Relaxed point defects in Mg2PN3 (Cmc21)

Each is one defect in a periodic cell, named by the atoms that it adds and removes. Nearby atoms may have rearranged, and its site needn't be the most stable one. Unless it was free, the lattice is the bulk crystal's, which may come from another functional.

C in place of one P atom (CMg24N36P11, charge +1, atomic moments summing to 1.5 μB), loosely relaxed in r2SCAN:
72
Lattice="9.7231 0 0 4.8615 8.4797 0 4.8615 2.8266 9.416" pbc="T T T"
Mg 8.154 0.94 0.002
Mg 3.279 3.758 0.001
Mg 6.45 3.757 0.007
Mg 8.126 6.595 0.025
Mg 11.315 6.594 0.022
N 6.216 7.378 0.25
N 13.226 7.37 0.24
N 3.494 1.704 0.254
N 6.234 1.703 0.262
N 8.361 4.535 0.273
N 11.092 4.534 0.27
N 4.865 5.031 0.583
N 9.723 7.857 0.582
N 9.727 2.211 0.715
C 9.725 1.989 2.227
P 4.861 4.736 2.249
P 9.72 7.573 2.242
Mg 3.267 1.905 2.361
Mg 6.455 1.904 2.368
Mg 8.133 4.71 2.386
Mg 11.315 4.71 2.381
Mg 6.427 7.545 2.359
Mg 13.018 7.543 2.351
N 8.547 1.208 2.545
N 10.903 1.216 2.558
N 3.501 3.939 2.591
N 6.222 3.941 2.592
N 8.351 6.781 2.582
N 11.09 6.781 2.581
N 9.727 3.334 2.904
N 4.858 6.269 2.937
N 9.717 9.105 2.93
P 9.726 3.68 4.575
P 14.586 6.575 4.595
P 9.725 9.386 4.591
Mg 6.434 3.771 4.707
Mg 13.01 3.767 4.707
Mg 8.137 6.596 4.701
Mg 11.312 6.596 4.696
Mg 13.015 9.436 4.736
Mg 16.153 9.434 4.742
N 3.492 1.709 4.921
N 6.231 1.714 4.916
N 8.369 4.515 4.87
N 11.078 4.519 4.878
N 6.224 7.387 4.922
N 13.225 7.388 4.919
N 9.723 2.189 5.316
N 4.861 5.055 5.304
N 9.728 7.86 5.288
Mg 8.139 4.7 7.045
Mg 11.31 4.699 7.046
P 14.583 4.74 6.969
P 9.724 7.558 6.953
P 14.581 10.387 6.986
Mg 13.001 7.535 7.069
Mg 16.168 7.532 7.069
Mg 11.312 10.361 7.059
Mg 17.854 10.359 7.068
N 6.225 3.934 7.287
N 13.221 3.931 7.291
N 11.087 6.75 7.286
N 8.36 6.752 7.28
N 13.218 9.586 7.315
N 15.945 9.584 7.313
N 9.723 3.451 7.654
N 14.581 6.252 7.698
N 9.725 9.092 7.651
P 9.726 3.737 9.326
P 9.725 9.39 9.317
Mg 6.434 3.771 9.41
P 14.587 6.567 9.372

C in place of one P atom (CMg24N36P11, atomic moments summing to 0.7 μB), loosely relaxed in r2SCAN:
72
Lattice="9.7231 0 0 4.8615 8.4797 0 4.8615 2.8266 9.416" pbc="T T T"
Mg 1.552 0.954 0.027
Mg 8.17 0.954 0.036
Mg 3.262 3.758 0.006
Mg 6.456 3.758 0.006
Mg 8.128 6.59 0.023
Mg 11.31 6.592 0.015
N 6.216 7.369 0.232
N 13.222 7.364 0.228
N 3.49 1.704 0.263
N 6.232 1.705 0.264
N 8.356 4.546 0.256
N 11.087 4.55 0.254
N 4.861 5.024 0.581
N 9.723 7.858 0.585
N 9.726 2.208 0.692
C 9.72 1.98 2.222
P 4.856 4.73 2.248
P 9.717 7.571 2.246
Mg 6.418 7.554 2.34
Mg 13.019 7.551 2.336
Mg 3.241 1.892 2.37
Mg 6.471 1.894 2.373
Mg 8.14 4.693 2.376
Mg 11.297 4.694 2.373
N 8.545 1.18 2.559
N 10.893 1.181 2.574
N 3.495 3.933 2.59
N 6.216 3.934 2.593
N 8.347 6.78 2.582
N 11.088 6.781 2.586
N 9.715 3.348 2.886
N 4.854 6.265 2.94
N 9.715 9.106 2.932
P 9.721 3.686 4.55
P 14.582 6.571 4.602
P 9.72 9.387 4.596
Mg 6.441 3.767 4.706
Mg 12.998 3.765 4.706
Mg 8.129 6.589 4.7
Mg 11.312 6.588 4.701
Mg 13.026 9.439 4.701
Mg 16.136 9.441 4.709
N 3.488 1.706 4.926
N 6.231 1.707 4.92
N 8.365 4.521 4.885
N 11.076 4.521 4.889
N 6.22 7.382 4.933
N 13.222 7.382 4.933
N 9.717 2.199 5.314
N 4.859 5.044 5.302
N 9.723 7.854 5.286
Mg 8.134 4.7 7.039
Mg 11.308 4.698 7.042
P 14.581 4.738 6.973
P 9.719 7.555 6.953
P 14.577 10.393 6.978
Mg 13 7.536 7.083
Mg 16.162 7.536 7.082
Mg 11.313 10.359 7.069
Mg 17.848 10.36 7.074
N 6.221 3.929 7.291
N 13.218 3.929 7.294
N 11.082 6.749 7.288
N 8.356 6.75 7.286
N 13.218 9.591 7.317
N 15.939 9.592 7.312
N 9.718 9.089 7.643
N 9.717 3.455 7.66
N 14.579 6.25 7.695
P 9.722 3.74 9.331
P 9.721 9.386 9.311
P 14.584 6.552 9.381

Zr in place of one P atom (Mg24N36P11Zr, charge -1), loosely relaxed in r2SCAN:
72
Lattice="9.7231 0 0 4.8615 8.4797 0 4.8615 2.8266 9.416" pbc="T T T"
Mg 1.596 0.925 0.021
Mg 8.126 0.922 0.021
Mg 3.271 3.776 0.001
N 3.511 1.723 0.189
N 6.215 1.726 0.187
N 8.365 4.553 0.157
N 11.081 4.554 0.158
N 6.235 7.343 0.221
N 13.216 7.34 0.227
N 9.723 2.206 0.372
N 4.866 5.028 0.587
N 9.727 7.86 0.584
Mg 3.345 1.863 2.339
Mg 6.377 1.864 2.337
P 4.861 4.73 2.254
Mg 8.121 4.762 2.264
Mg 11.322 4.762 2.265
P 9.722 7.552 2.265
Zr 9.721 1.927 2.407
Mg 6.49 7.451 2.355
Mg 12.954 7.453 2.36
N 3.489 3.93 2.572
N 6.23 3.93 2.577
N 8.375 6.74 2.591
N 11.068 6.739 2.594
N 1.668 0.902 2.653
N 8.051 0.904 2.656
N 4.859 6.249 2.947
N 9.722 9.078 2.97
N 9.72 3.865 3.056
P 14.587 6.537 4.625
P 9.724 9.402 4.632
Mg 6.486 3.77 4.735
Mg 12.962 3.769 4.731
P 9.725 3.91 4.674
Mg 8.134 6.587 4.719
Mg 11.311 6.589 4.721
Mg 12.914 9.363 4.733
Mg 16.252 9.363 4.729
N 3.52 1.731 4.988
N 6.203 1.733 4.993
N 6.226 7.323 4.969
N 13.222 7.322 4.967
N 8.339 4.596 5.119
N 11.112 4.597 5.117
N 9.726 2.249 5.205
N 4.862 4.989 5.277
N 9.723 7.858 5.306
P 14.583 10.404 6.884
P 14.583 4.733 6.953
P 9.721 7.575 6.973
Mg 12.989 7.539 7.058
Mg 16.179 7.538 7.06
Mg 11.301 10.386 7.071
Mg 17.866 10.386 7.066
Mg 8.119 4.736 7.151
Mg 11.327 4.735 7.15
N 13.222 9.599 7.231
N 15.945 9.599 7.234
N 6.219 3.941 7.312
N 13.225 3.939 7.312
N 8.362 6.793 7.33
N 11.081 6.794 7.328
N 14.581 6.308 7.547
N 9.72 3.426 7.631
N 9.717 9.111 7.646
P 14.585 6.549 9.216
P 9.725 3.729 9.285
P 9.725 9.383 9.305
Mg 11.314 6.604 9.411
Mg 13.014 9.43 9.36
Mg 16.159 9.43 9.361

Zr in place of one P atom (Mg24N36P11Zr, charge +1), loosely relaxed in r2SCAN:
72
Lattice="9.7231 0 0 4.8615 8.4797 0 4.8615 2.8266 9.416" pbc="T T T"
Mg 6.462 3.735 0.013
N 3.611 1.783 0.075
N 6.284 7.276 0.097
Mg 8.24 0.925 0.16
N 6.293 1.672 0.177
N 11.165 4.575 0.222
N 8.44 4.38 0.258
N 13.256 7.338 0.254
N 4.899 5.018 0.59
N 9.704 7.859 0.556
N 9.974 2.057 0.708
N 1.391 1.341 1.662
Mg 3.299 1.975 2.172
Mg 6.4 7.557 2.157
P 9.656 7.586 2.238
Mg 6.325 1.874 2.343
P 4.868 4.751 2.26
Mg 8.074 4.777 2.318
Mg 11.321 4.773 2.305
Mg 12.893 7.425 2.369
N 8.262 6.816 2.534
N 6.213 3.931 2.606
N 3.487 3.984 2.595
N 10.983 6.76 2.612
N 7.987 0.89 2.709
Zr 9.641 1.859 2.932
N 4.869 6.295 2.937
N 9.598 9.126 2.927
N 9.691 3.877 3.053
P 14.557 6.567 4.611
P 9.648 9.412 4.602
Mg 12.993 3.809 4.712
P 9.714 3.994 4.682
Mg 8.058 6.643 4.68
Mg 11.251 6.589 4.74
Mg 6.481 3.762 4.772
N 3.436 1.759 4.944
N 6.157 7.46 4.923
Mg 12.758 9.266 4.879
N 6.118 1.733 4.995
N 13.171 7.274 4.997
N 11.123 4.591 5.125
N 8.329 4.653 5.103
N 9.699 2.234 5.191
Mg 16.274 9.386 5.208
N 4.909 5.044 5.307
N 9.667 7.871 5.275
P 9.692 7.573 6.946
P 14.562 10.381 6.912
P 14.641 4.707 6.972
Mg 8.172 4.759 7.135
Mg 13.024 7.418 7.113
Mg 11.279 10.309 7.081
Mg 17.897 10.436 7.149
N 6.278 3.884 7.231
Mg 11.372 4.721 7.176
Mg 16.171 7.501 7.151
N 13.23 9.522 7.214
N 8.333 6.797 7.292
N 11.059 6.794 7.322
N 15.951 9.59 7.25
N 13.282 3.952 7.375
N 9.744 3.399 7.595
N 9.667 9.093 7.625
N 14.678 6.209 7.703
Mg 6.636 3.637 9.21
P 9.784 3.726 9.248
P 9.737 9.35 9.278
P 14.734 6.497 9.373
Mg 8.192 6.636 9.373
Mg 13.049 9.325 9.376
Mg 16.187 9.459 9.406

Zr in place of one P atom (Mg24N36P11Zr, atomic moments summing to 0.4 μB), loosely relaxed in r2SCAN:
72
Lattice="9.7231 0 0 4.8615 8.4797 0 4.8615 2.8266 9.416" pbc="T T T"
Mg 1.528 0.918 0.015
Mg 3.244 3.763 0.03
Mg 6.427 3.777 0.013
N 3.463 1.704 0.241
N 11.043 4.528 0.174
N 8.339 4.574 0.158
N 6.223 7.342 0.245
N 6.2 1.708 0.251
N 9.606 2.181 0.289
N 13.216 7.389 0.259
N 4.827 5.03 0.585
N 9.693 7.851 0.57
P 4.836 4.695 2.25
P 9.712 7.574 2.244
Zr 9.435 2.101 2.287
Mg 11.321 4.805 2.299
Mg 8.067 4.853 2.255
Mg 3.233 1.845 2.395
Mg 6.291 1.895 2.371
Mg 6.419 7.438 2.36
Mg 13.114 7.513 2.399
N 11.142 0.991 2.586
N 3.463 3.891 2.56
N 6.233 3.918 2.551
N 8.36 6.794 2.618
N 11.118 6.838 2.56
N 9.679 9.094 2.937
N 4.865 6.165 2.963
N 9.668 3.926 3.063
N 14.699 8.792 3.1
P 14.601 6.526 4.615
P 9.71 9.39 4.597
Mg 6.486 3.791 4.708
Mg 12.939 3.782 4.734
P 9.71 3.965 4.692
Mg 8.133 6.612 4.747
Mg 11.315 6.649 4.684
Mg 16.109 9.349 4.713
N 3.484 1.71 4.92
N 6.242 1.708 4.886
N 13.219 7.327 4.932
Mg 13.069 9.377 4.892
N 6.246 7.283 5.008
N 8.32 4.627 5.136
N 11.102 4.669 5.061
N 9.747 2.339 5.253
N 4.853 4.982 5.263
N 9.724 7.875 5.313
P 14.556 4.736 6.919
P 14.586 10.458 6.911
Mg 12.963 7.537 7.042
P 9.706 7.588 6.988
Mg 11.279 10.392 7.027
Mg 17.838 10.36 6.992
Mg 11.284 4.779 7.083
Mg 16.169 7.542 7.067
N 13.175 3.932 7.208
Mg 8.076 4.752 7.159
N 13.212 9.622 7.188
N 6.177 3.93 7.307
N 11.067 6.812 7.345
N 15.924 9.618 7.259
N 8.352 6.805 7.352
N 14.546 6.315 7.524
N 9.696 9.135 7.649
N 9.704 3.471 7.661
Mg 12.92 3.722 9.219
P 14.539 6.564 9.183
P 9.69 3.733 9.317
P 9.71 9.396 9.318
Mg 12.985 9.449 9.319
Mg 16.163 9.434 9.397

Zr in place of one P atom (Mg24N36P11Zr, charge -2, atomic moments summing to 0.5 μB), loosely relaxed in r2SCAN:
72
Lattice="9.7231 0 0 4.8615 8.4797 0 4.8615 2.8266 9.416" pbc="T T T"
Mg 1.53 0.929 0.096
Mg 8.194 0.924 0.089
N 8.356 4.607 0.118
N 11.09 4.606 0.122
N 3.505 1.727 0.186
N 6.223 1.725 0.182
N 6.245 7.311 0.186
N 13.201 7.304 0.188
N 9.721 2.294 0.389
N 4.867 5.015 0.585
N 9.725 7.874 0.589
Mg 8.141 4.747 2.233
Mg 11.302 4.744 2.235
Mg 3.351 1.871 2.336
Mg 6.371 1.869 2.333
P 4.862 4.731 2.253
Mg 6.478 7.471 2.322
Mg 12.965 7.466 2.325
P 9.722 7.551 2.271
Zr 9.717 1.795 2.43
N 3.489 3.933 2.57
N 6.232 3.931 2.575
N 8.37 6.736 2.579
N 11.07 6.734 2.583
N 1.733 0.895 2.714
N 7.983 0.888 2.72
N 9.719 3.833 3.009
N 4.86 6.247 2.952
N 9.721 9.082 2.981
P 9.724 3.897 4.619
P 14.585 6.534 4.635
P 9.724 9.404 4.645
Mg 6.492 3.762 4.733
Mg 12.96 3.763 4.733
Mg 8.13 6.576 4.7
Mg 11.315 6.574 4.703
Mg 12.894 9.361 4.759
Mg 16.273 9.364 4.752
N 3.531 1.734 5.026
N 6.192 1.735 5.029
N 6.226 7.315 4.984
N 13.219 7.311 4.984
N 8.346 4.587 5.107
N 11.106 4.582 5.104
N 9.725 2.24 5.194
N 4.866 4.982 5.284
N 9.724 7.849 5.299
P 14.584 10.411 6.867
P 14.586 4.746 6.974
P 9.722 7.559 6.964
Mg 8.116 4.727 7.148
Mg 11.33 4.723 7.146
Mg 12.983 7.547 7.071
Mg 16.184 7.55 7.069
Mg 11.296 10.4 7.101
Mg 17.873 10.398 7.099
N 13.222 9.609 7.22
N 15.947 9.614 7.225
N 6.219 3.952 7.334
N 13.228 3.95 7.33
N 8.361 6.783 7.323
N 11.08 6.78 7.321
N 14.583 6.332 7.535
N 9.718 3.429 7.628
N 9.722 9.092 7.633
P 14.584 6.597 9.208
P 9.724 3.741 9.283
P 9.724 9.365 9.29
Mg 13.018 9.455 9.346
Mg 16.151 9.453 9.347
Mg 8.121 6.609 9.408
Mg 11.326 6.605 9.403

Ge in place of one P atom (GeMg24N36P11, charge +1), loosely relaxed in r2SCAN:
72
Lattice="9.7231 0 0 4.8615 8.4797 0 4.8615 2.8266 9.416" pbc="T T T"
Mg 6.483 3.789 0.054
Mg 8.095 6.587 0.092
N 6.197 1.734 0.176
N 11.127 4.48 0.165
N 13.155 7.322 0.183
N 3.473 1.686 0.32
N 9.721 2.115 0.344
N 8.424 4.503 0.329
N 6.152 7.442 0.331
N 4.859 5.037 0.584
N 9.757 7.852 0.593
Ge 9.511 1.794 2.116
P 4.868 4.748 2.249
Mg 11.401 4.687 2.229
Mg 6.353 1.885 2.316
Mg 12.886 7.424 2.299
P 9.71 7.554 2.251
Mg 3.321 1.963 2.401
Mg 8.16 4.74 2.439
Mg 6.42 7.427 2.433
N 8.315 6.797 2.547
N 8.082 0.915 2.6
N 3.534 3.959 2.641
N 6.242 3.953 2.555
N 11.006 6.662 2.616
N 4.811 6.282 2.92
N 11.09 1.921 3.031
N 9.7 9.078 2.955
N 10.162 3.276 3.082
P 14.558 6.587 4.578
P 9.742 9.384 4.625
P 9.81 3.714 4.7
Mg 6.461 3.762 4.677
N 8.429 4.559 4.705
Mg 11.314 6.52 4.727
Mg 8.159 6.662 4.683
Mg 12.933 9.37 4.665
Mg 13.009 3.748 4.777
N 6.212 7.442 4.822
N 6.225 1.732 4.934
Mg 16.151 9.521 4.935
N 3.527 1.679 5.001
N 13.2 7.351 4.961
N 11.115 4.501 5.149
N 4.899 5.06 5.249
N 9.788 7.849 5.3
N 9.571 2.213 5.368
Mg 8.174 4.723 6.918
P 14.603 4.755 6.903
Mg 12.98 7.544 7.045
Mg 16.177 7.525 7.031
P 9.764 7.562 6.963
Mg 11.312 10.363 7.003
P 14.505 10.379 7.006
Mg 17.882 10.345 7.091
N 13.266 3.918 7.247
N 6.278 3.962 7.175
Mg 11.323 4.714 7.192
N 8.377 6.752 7.228
N 15.914 9.594 7.244
N 11.102 6.769 7.356
N 13.179 9.562 7.404
N 14.572 6.301 7.579
N 9.649 3.438 7.674
N 9.76 9.099 7.664
Mg 6.486 3.769 9.226
P 9.692 3.733 9.328
Mg 12.941 3.706 9.327
P 14.604 6.531 9.253
Mg 8.174 6.551 9.343
P 9.697 9.398 9.324
Mg 16.121 9.37 9.343

Ge in place of one P atom (GeMg64N96P31, charge -1), relaxed in r2SCAN:
192
Lattice="-9.7231 0 9.416 9.7231 0 9.416 0 11.3063 9.416" pbc="T T T"
Ge 0 1.9 2.274
N -1.546 1.011 2.589
N 1.545 1.011 2.59
P 0 3.799 4.624
Mg -1.617 0.926 4.663
Mg 1.617 0.926 4.663
N -3.522 1.72 4.962
N 3.522 1.721 4.962
N 0 2.221 5.273
P 0 1.907 6.933
P 0 7.565 6.959
Mg -3.268 1.89 7.055
Mg 3.268 1.89 7.055
Mg -1.592 4.718 7.089
Mg 1.592 4.719 7.089
N -1.364 1.11 7.285
N 1.364 1.11 7.285
N -3.504 3.94 7.313
N 3.504 3.94 7.313
N -1.365 6.776 7.311
N 1.365 6.777 7.311
N -4.85 0.611 7.636
N 4.849 0.611 7.636
N 0 3.436 7.645
N 0 9.099 7.632
P -4.85 0.914 9.298
P 4.849 0.914 9.298
P 0 3.73 9.305
P 0 9.386 9.298
Mg -8.124 0.939 9.442
Mg -1.581 0.933 9.399
Mg 1.581 0.933 9.399
Mg 8.124 0.939 9.443
Mg -3.278 3.757 9.42
Mg 3.278 3.758 9.421
Mg -1.588 6.589 9.42
Mg 1.588 6.589 9.42
N -6.201 1.729 9.612
N -3.481 1.701 9.646
N 3.481 1.701 9.646
N 6.201 1.729 9.612
N -1.365 4.53 9.646
N 1.365 4.53 9.647
N -3.5 7.357 9.646
N 3.5 7.357 9.646
N 0 2.197 9.994
N -4.867 5.031 9.993
N 4.867 5.031 9.993
N 0.001 7.852 9.992
Mg -6.406 1.884 11.742
P 0 1.904 11.66
Mg 6.406 1.884 11.743
P -4.87 4.736 11.659
P 4.87 4.736 11.659
P 0 7.563 11.657
Mg -3.262 1.877 11.768
Mg 3.262 1.877 11.768
Mg -1.592 4.707 11.769
Mg 1.592 4.707 11.769
Mg -3.28 7.527 11.764
Mg 3.28 7.527 11.763
Mg -1.613 10.334 11.754
Mg 1.613 10.334 11.754
N -1.361 1.106 12.003
N 1.361 1.107 12.003
N -6.235 3.946 11.995
N -3.505 3.935 11.995
N 3.505 3.935 11.995
N 6.235 3.946 11.995
N -1.366 6.763 11.993
N 1.366 6.763 11.993
N -3.523 9.564 11.999
N 3.523 9.564 11.999
N 0 3.441 12.335
N -4.867 6.269 12.349
N 4.867 6.269 12.349
N 0 9.089 12.348
N -4.842 0.61 12.356
N 4.842 0.61 12.356
P -4.853 0.914 14.022
P 4.853 0.914 14.022
P 0 3.734 14.002
P -4.866 6.563 14.016
P 4.866 6.563 14.016
P 0 9.385 14.016
Mg -1.584 0.931 14.131
Mg 1.584 0.93 14.131
Mg -6.472 3.764 14.117
Mg -3.28 3.758 14.122
Mg 3.28 3.758 14.123
Mg 6.472 3.764 14.116
Mg -8.132 6.587 14.124
Mg -1.589 6.588 14.114
Mg 1.589 6.587 14.114
Mg 8.132 6.587 14.124
Mg -6.454 9.418 14.118
Mg -3.276 9.409 14.116
Mg 3.276 9.409 14.117
Mg 6.454 9.418 14.117
N -1.367 4.536 14.328
N 1.367 4.536 14.329
N -3.484 1.705 14.354
N 3.484 1.704 14.354
N -8.348 4.563 14.435
N 8.348 4.563 14.435
N -6.224 7.368 14.356
N -3.498 7.354 14.354
N 3.498 7.354 14.354
N 6.224 7.368 14.356
N -1.367 10.167 14.366
N 1.367 10.168 14.367
N 0 2.201 14.681
N -4.873 5.03 14.7
N 4.874 5.03 14.701
N 0 7.845 14.694
N -4.862 10.68 14.703
N 4.863 10.68 14.703
P 0 1.915 16.354
P -4.863 4.735 16.367
P 4.863 4.735 16.367
P 0 7.563 16.358
P -4.858 10.386 16.367
P 4.858 10.386 16.368
Mg -3.273 1.882 16.479
Mg 3.273 1.882 16.478
Mg -1.589 4.717 16.457
Mg 1.589 4.717 16.458
Mg -6.451 7.54 16.476
Mg -3.272 7.537 16.469
Mg 3.272 7.537 16.469
Mg 6.451 7.54 16.477
Mg -1.587 10.365 16.464
Mg 1.587 10.365 16.464
N -1.366 1.113 16.686
N 1.367 1.113 16.686
N -3.495 3.941 16.687
N 3.495 3.941 16.687
N -1.365 6.769 16.696
N 1.365 6.769 16.697
N -6.222 9.591 16.71
N -3.495 9.587 16.707
N 3.496 9.586 16.707
N 6.222 9.591 16.711
N 0 3.472 16.985
N -4.859 6.271 17.055
N 4.859 6.271 17.055
N 0 9.094 17.053
P 0 3.721 18.663
P -4.859 6.563 18.721
P 4.859 6.563 18.721
P 0 9.389 18.716
Mg -3.263 3.769 18.807
Mg 3.263 3.769 18.808
Mg -1.585 6.591 18.812
Mg 1.586 6.591 18.812
Mg -6.444 9.411 18.827
Mg -3.272 9.418 18.826
Mg 3.272 9.418 18.826
Mg 6.444 9.411 18.826
N -1.36 4.545 19.014
N 1.36 4.545 19.014
N -8.353 10.173 19.042
N 8.353 10.173 19.042
N -3.496 7.364 19.059
N 3.496 7.364 19.059
N -1.363 10.187 19.058
N 1.362 10.188 19.058
N 0 2.198 19.251
N 0 7.858 19.409
N -4.861 10.687 19.411
N 4.862 10.687 19.412
Mg -1.581 4.725 21.139
Mg 1.581 4.725 21.14
P 0 7.564 21.077
P -4.852 10.385 21.079
P 4.852 10.385 21.079
Mg -3.271 7.542 21.179
Mg 3.271 7.542 21.178
Mg -1.582 10.365 21.18
Mg 1.582 10.365 21.18
N -1.367 6.773 21.413
N 1.367 6.773 21.414
N -3.483 9.592 21.41
N 3.483 9.592 21.41
N -0.001 3.62 21.822
N 0 9.097 21.766
P 0 9.386 23.435
N -1.364 10.182 23.774
N 1.363 10.182 23.774
N 0 7.851 24.121
Mg -1.589 10.369 25.9
Mg 1.589 10.369 25.901

Cr in place of one P atom (CrMg24N36P11, charge -1, atomic moments summing to 1.8 μB), loosely relaxed in r2SCAN:
72
Lattice="9.7231 0 0 4.8615 8.4797 0 4.8615 2.8266 9.416" pbc="T T T"
Mg 3.266 3.773 0.002
Mg 6.459 3.773 -0.001
Mg 1.575 0.946 0.061
Mg 8.149 0.944 0.062
N 3.507 1.723 0.215
N 6.219 1.727 0.215
N 8.364 4.561 0.182
N 11.084 4.562 0.184
N 6.23 7.35 0.225
N 13.219 7.347 0.228
N 9.724 2.22 0.458
N 4.865 5.026 0.586
N 9.726 7.864 0.591
Mg 3.304 1.875 2.347
Mg 6.42 1.875 2.346
Cr 9.722 1.899 2.318
P 4.861 4.733 2.254
Mg 8.146 4.712 2.301
Mg 11.299 4.712 2.303
P 9.722 7.554 2.261
Mg 6.469 7.491 2.351
Mg 12.976 7.49 2.354
N 1.518 0.998 2.591
N 8.203 0.996 2.593
N 3.494 3.934 2.582
N 6.227 3.934 2.585
N 8.367 6.744 2.59
N 11.075 6.744 2.593
N 4.859 6.259 2.945
N 9.721 3.632 3.004
N 9.722 9.086 2.956
P 9.726 3.814 4.638
P 14.587 6.554 4.618
P 9.726 9.397 4.62
Mg 6.472 3.77 4.723
Mg 12.978 3.769 4.721
Mg 8.133 6.586 4.717
Mg 11.314 6.586 4.717
Mg 12.977 9.407 4.694
Mg 16.193 9.408 4.692
N 3.509 1.721 4.964
N 6.217 1.722 4.968
N 8.353 4.569 5.042
N 11.1 4.568 5.039
N 13.224 7.349 4.955
N 6.226 7.352 4.955
N 9.726 2.226 5.268
N 4.864 5.012 5.286
N 9.725 7.858 5.299
P 14.584 10.401 6.931
P 14.584 4.738 6.964
P 9.721 7.569 6.966
Mg 8.123 4.721 7.114
Mg 11.323 4.721 7.113
Mg 12.994 7.547 7.069
Mg 16.174 7.547 7.069
Mg 11.31 10.381 7.076
Mg 17.858 10.381 7.075
N 6.22 3.939 7.311
N 13.224 3.939 7.313
N 8.36 6.778 7.312
N 11.082 6.778 7.312
N 13.222 9.6 7.275
N 15.945 9.601 7.279
N 9.72 3.44 7.648
N 14.582 6.296 7.588
N 9.719 9.104 7.645
P 9.726 3.741 9.305
P 14.586 6.554 9.266
P 9.725 9.386 9.309
Mg 13.006 9.429 9.393
Mg 16.165 9.428 9.393

Cr in place of one P atom (CrMg24N36P11, charge -3, atomic moments summing to 3.1 μB), loosely relaxed in r2SCAN:
72
Lattice="9.7231 0 0 4.8615 8.4797 0 4.8615 2.8266 9.416" pbc="T T T"
Mg 8.141 6.613 0.008
Mg 11.275 6.583 0.003
Mg 8.138 0.926 0.196
Mg 1.556 0.99 0.242
N 3.522 1.773 0.182
N 6.208 1.771 0.162
N 11.089 4.542 0.169
N 8.38 4.585 0.18
N 6.22 7.345 0.213
N 13.202 7.291 0.198
N 9.678 2.219 0.376
N 4.881 5.014 0.586
N 9.724 7.897 0.606
Mg 3.352 1.901 2.32
Mg 6.365 1.881 2.302
Mg 11.29 4.639 2.275
P 4.88 4.735 2.261
Mg 8.204 4.666 2.308
Mg 12.944 7.415 2.331
P 9.717 7.544 2.267
N 7.968 0.849 2.435
Cr 9.608 1.753 2.428
Mg 6.475 7.515 2.352
N 1.679 0.983 2.477
N 3.516 3.947 2.606
N 6.243 3.935 2.592
N 8.365 6.723 2.581
N 11.044 6.68 2.576
N 4.876 6.26 2.938
N 9.719 9.075 2.975
N 9.77 3.656 3.064
Mg 12.998 9.41 4.521
Mg 16.161 9.457 4.517
P 14.592 6.563 4.614
P 9.731 9.402 4.633
Mg 6.496 3.77 4.746
P 9.748 3.832 4.657
Mg 8.127 6.592 4.708
Mg 11.318 6.565 4.702
Mg 12.977 3.768 4.773
N 13.217 7.347 4.938
N 6.224 7.38 4.941
N 3.514 1.712 5.002
N 6.228 1.721 4.986
N 8.363 4.59 5.078
N 11.116 4.579 5.126
N 9.729 2.246 5.324
N 4.881 5.019 5.279
N 9.741 7.85 5.292
P 14.591 4.751 6.976
P 9.733 7.575 6.957
Mg 12.997 7.584 7.044
Mg 16.168 7.582 7.046
P 14.58 10.406 6.955
Mg 8.12 4.731 7.144
Mg 11.326 10.407 7.102
Mg 17.842 10.381 7.104
Mg 11.34 4.725 7.175
N 13.236 3.935 7.297
N 6.23 3.958 7.312
N 8.361 6.802 7.3
N 11.092 6.797 7.321
N 13.222 9.614 7.329
N 15.934 9.611 7.339
N 14.575 6.338 7.542
N 9.733 9.105 7.631
N 9.713 3.447 7.66
P 14.579 6.521 9.248
P 9.722 3.771 9.293
P 9.728 9.375 9.298
Mg 8.128 6.623 9.389
Mg 11.354 6.624 9.412

Cr in place of one P atom (CrMg24N36P11, charge -2, atomic moments summing to 2.5 μB), loosely relaxed in r2SCAN:
72
Lattice="9.7231 0 0 4.8615 8.4797 0 4.8615 2.8266 9.416" pbc="T T T"
Mg 8.165 0.955 0.147
Mg 1.567 0.951 0.154
N 3.515 1.749 0.194
N 6.217 1.745 0.198
N 8.365 4.554 0.179
N 11.08 4.564 0.182
N 6.236 7.325 0.214
N 13.222 7.332 0.228
N 9.734 2.218 0.375
N 4.863 5.013 0.585
N 9.723 7.879 0.603
Mg 3.322 1.879 2.325
Mg 6.401 1.878 2.33
P 4.859 4.726 2.257
Mg 8.163 4.678 2.289
Mg 11.279 4.683 2.293
Mg 6.483 7.464 2.345
P 9.722 7.546 2.266
Cr 9.721 1.852 2.409
Mg 12.965 7.473 2.355
N 1.597 0.948 2.489
N 8.123 0.955 2.514
N 3.492 3.933 2.594
N 6.225 3.933 2.597
N 8.377 6.718 2.589
N 11.069 6.722 2.59
N 4.859 6.254 2.938
N 9.72 9.08 2.962
N 9.72 3.635 3.053
P 14.587 6.56 4.61
P 9.723 9.401 4.623
Mg 13.001 9.429 4.596
Mg 16.167 9.428 4.578
P 9.726 3.824 4.672
Mg 12.973 3.774 4.747
Mg 8.128 6.582 4.72
Mg 11.316 6.586 4.717
Mg 6.476 3.771 4.754
N 6.225 7.37 4.933
N 13.223 7.363 4.934
N 3.501 1.719 4.969
N 6.218 1.719 4.978
N 8.35 4.576 5.084
N 11.101 4.581 5.078
N 9.73 2.238 5.314
N 4.866 5.021 5.278
N 9.723 7.857 5.294
P 14.586 4.751 6.969
P 9.718 7.574 6.96
Mg 12.996 7.569 7.046
Mg 16.172 7.576 7.045
P 14.587 10.403 6.956
Mg 11.331 4.725 7.145
Mg 11.318 10.386 7.094
Mg 17.847 10.391 7.083
Mg 8.115 4.723 7.151
N 6.219 3.941 7.301
N 13.225 3.945 7.301
N 8.355 6.789 7.305
N 11.083 6.791 7.307
N 13.226 9.606 7.311
N 15.944 9.61 7.322
N 14.584 6.332 7.543
N 9.712 9.105 7.639
N 9.722 3.443 7.661
P 14.589 6.531 9.244
P 9.727 3.756 9.303
P 9.725 9.377 9.307
Mg 8.113 6.612 9.405
Mg 11.329 6.61 9.404
Mg 13.016 9.417 9.403
Mg 16.162 9.425 9.41
